Relaxed point defects in CoFe2 (P-3m1)

Each is one defect in a periodic cell, named by the atoms that it adds and removes. Nearby atoms may have rearranged, and its site needn't be the most stable one. Unless it was free, the lattice is the bulk crystal's, which may come from another functional.

One Fe vacancy (Co27Fe53, net moment 195.4 μB), relaxed in r2SCAN:
80
Lattice="6.0162 -3.4735 -7.4109 0 6.9469 -7.4109 6.0162 3.4735 7.4109" pbc="T T T"
Fe 6.016 3.533 -12.353
Fe 4.117 4.693 -10.787
Fe 7.915 4.693 -10.787
Fe 6.016 1.16 -10.737
Fe 6.016 3.458 -9.834
Co 4.008 2.32 -9.052
Co 8.024 2.32 -9.052
Co 2.008 5.785 -9.052
Co 10.025 5.785 -9.052
Co 6.016 -1.158 -9.034
Co 6.016 5.789 -9.043
Fe 6.016 1.151 -8.231
Fe 4.017 4.635 -8.245
Fe 8.016 4.635 -8.245
Co 6.016 -3.468 -7.404
Co 4.016 -0.003 -7.404
Co 8.017 -0.003 -7.404
Co 6.016 3.468 -7.407
Fe 4.006 2.314 -6.595
Fe 8.026 2.314 -6.595
Fe 2.002 5.786 -6.595
Fe 6.016 5.789 -6.614
Fe 10.031 5.786 -6.595
Fe 6.016 -1.158 -6.503
Co 6.016 1.174 -5.798
Co 4.01 4.631 -5.782
Co 8.023 4.631 -5.782
Fe 2.008 3.475 -4.965
Fe 6.016 3.474 -4.966
Fe 10.025 3.475 -4.965
Fe 4.011 6.947 -4.966
Fe 8.022 6.947 -4.966
Fe 4.062 -0.03 -4.942
Fe 7.97 -0.03 -4.942
Fe 4.022 2.3 -4.091
Fe 8.011 2.3 -4.091
Fe 1.997 5.807 -4.091
Fe 6.016 5.789 -4.095
Fe 10.035 5.807 -4.091
Fe 6.016 1.035 -3.376
Fe 2.007 1.157 -3.326
Fe 10.026 1.157 -3.326
Fe 4.008 4.63 -3.328
Fe 8.024 4.63 -3.328
Fe 6.016 8.108 -3.328
Fe 6.016 3.461 -2.455
Fe 4 6.953 -2.455
Fe 8.032 6.953 -2.455
Fe 3.998 0.008 -2.423
Fe 8.035 0.008 -2.423
Fe 2.006 3.474 -2.444
Fe 10.027 3.474 -2.444
Co 4.016 2.316 -1.641
Co 8.017 2.316 -1.641
Co 6.016 5.789 -1.644
Fe 2 1.161 -0.821
Fe 6.016 1.151 -0.834
Fe 10.033 1.161 -0.821
Fe 4.01 4.631 -0.82
Fe 8.022 4.631 -0.82
Fe 6.016 8.105 -0.82
Co 4.006 0.003 0.004
Co 8.026 0.003 0.004
Co 6.016 3.473 -0.006
Co 4.011 6.947 -0.006
Co 8.022 6.947 -0.006
Fe 4.012 2.32 0.816
Fe 8.021 2.32 0.816
Fe 6.016 5.789 0.822
Co 2.02 1.15 1.613
Co 10.013 1.15 1.613
Co 6.016 1.159 1.629
Co 4.005 4.628 1.637
Co 8.028 4.628 1.637
Co 6.016 8.112 1.637
Fe 6.016 3.471 2.445
Fe 3.991 2.314 3.32
Fe 8.041 2.314 3.32
Fe 6.016 5.789 3.327
Fe 6.016 3.473 4.967

One Co vacancy (Co26Fe54, net moment 195.5 μB), relaxed in r2SCAN:
80
Lattice="6.0162 -3.4735 -7.4109 0 6.9469 -7.4109 6.0162 3.4735 7.4109" pbc="T T T"
Fe 6.016 3.473 -12.469
Fe 6.016 1.16 -10.734
Fe 4.013 4.63 -10.734
Fe 8.019 4.63 -10.734
Fe 6.016 3.473 -9.87
Co 6.016 -1.138 -9.057
Co 2.023 5.779 -9.057
Co 10.01 5.779 -9.057
Co 4.012 2.316 -9.05
Co 8.021 2.316 -9.05
Co 6.016 5.788 -9.05
Fe 6.016 1.158 -8.226
Fe 4.011 4.631 -8.226
Fe 8.021 4.631 -8.226
Co 4.016 -0.009 -7.411
Co 2 3.483 -7.411
Co 6.016 3.473 -7.415
Fe 6.016 -1.227 -6.618
Fe 4.009 2.314 -6.597
Fe 8.024 2.314 -6.597
Fe 1.945 5.824 -6.618
Fe 6.016 5.792 -6.597
Fe 10.087 5.824 -6.618
Co 6.016 1.148 -5.781
Co 4.002 4.636 -5.781
Co 8.03 4.636 -5.781
Fe 4.013 0.003 -4.967
Fe 8.019 0.003 -4.967
Fe 2.009 3.474 -4.967
Fe 6.016 3.473 -4.972
Fe 10.023 3.474 -4.967
Fe 4.012 6.944 -4.967
Fe 8.02 6.944 -4.967
Fe 6.016 -1.167 -4.099
Fe 4.009 2.315 -4.087
Fe 8.023 2.315 -4.087
Fe 1.998 5.794 -4.099
Fe 6.016 5.791 -4.087
Fe 10.035 5.794 -4.099
Fe 1.998 1.153 -3.312
Fe 6.016 1.156 -3.324
Fe 10.035 1.153 -3.312
Fe 4.009 4.632 -3.324
Fe 8.023 4.632 -3.324
Fe 6.016 8.114 -3.312
Fe 4.012 0.003 -2.444
Fe 8.02 0.003 -2.444
Fe 2.009 3.473 -2.444
Fe 6.016 3.473 -2.439
Fe 10.023 3.473 -2.444
Fe 4.013 6.944 -2.444
Fe 8.019 6.944 -2.444
Co 4.002 2.311 -1.63
Co 8.03 2.311 -1.63
Co 6.016 5.799 -1.63
Fe 1.945 1.123 -0.793
Fe 10.087 1.123 -0.793
Fe 6.016 1.155 -0.814
Fe 4.009 4.633 -0.814
Fe 8.024 4.633 -0.814
Fe 6.016 8.174 -0.793
Co 4 0 0
Co 8.032 0 0
Co 2 3.464 0
Co 6.016 3.473 0.004
Co 4.016 6.956 0
Fe 4.011 2.316 0.816
Fe 8.021 2.316 0.816
Fe 6.016 5.789 0.816
Co 2.023 1.168 1.646
Co 6.016 1.159 1.639
Co 10.01 1.168 1.646
Co 4.012 4.631 1.639
Co 8.021 4.631 1.639
Co 6.016 8.085 1.646
Fe 6.016 3.473 2.459
Fe 4.013 2.317 3.323
Fe 8.019 2.317 3.323
Fe 6.016 5.787 3.323
Fe 6.016 3.473 5.058
